Relaxed surfaces of ZnSe2Cs2 (I4/mmm)

Miller indices refer to the conventional cell with roughly a = 5.0 Å, c = 15.9 Å. A slab's termination, or an adsorbate's site, needn't be the most stable one. Unless it was free, the lattice is the bulk crystal's, which may come from another functional.

A (001) slab (4 Cs, 4 Se and 2 Zn atoms), relaxed in r2SCAN+rVV10:
10
Lattice="5.19 0 0 0 5.19 0 0 0 29.5727" pbc="T T F"
Cs 0 0 8.228
Se 2.595 2.595 8.419
Zn 2.595 2.595 10.638
Se 2.595 2.595 12.86
Cs 0 0 13.156
Cs 2.595 2.595 16.417
Se 0 0 16.712
Zn 0 0 18.934
Se 0 0 21.153
Cs 2.595 2.595 21.345

A (110) slab (8 Cs, 8 Se and 4 Zn atoms), relaxed in r2SCAN+rVV10:
20
Lattice="7.3398 0 0 -3.6699 8.2468 0 0 0 27.3897" pbc="T T F"
Zn 0 0 8.214
Se 0 2.219 8.226
Cs 3.67 2.535 8.208
Cs 0 5.712 8.208
Se 3.67 6.028 8.226
Zn 3.67 0 11.825
Se 3.67 2.219 11.834
Se 0 6.028 11.834
Cs 0 2.46 11.874
Cs 3.67 5.787 11.874
Cs 3.67 2.46 15.516
Cs 0 5.787 15.516
Zn 0 0 15.564
Se 0 2.219 15.556
Se 3.67 6.028 15.556
Zn 3.67 0 19.176
Se 3.67 2.219 19.164
Cs 0 2.535 19.182
Cs 3.67 5.712 19.182
Se 0 6.028 19.164
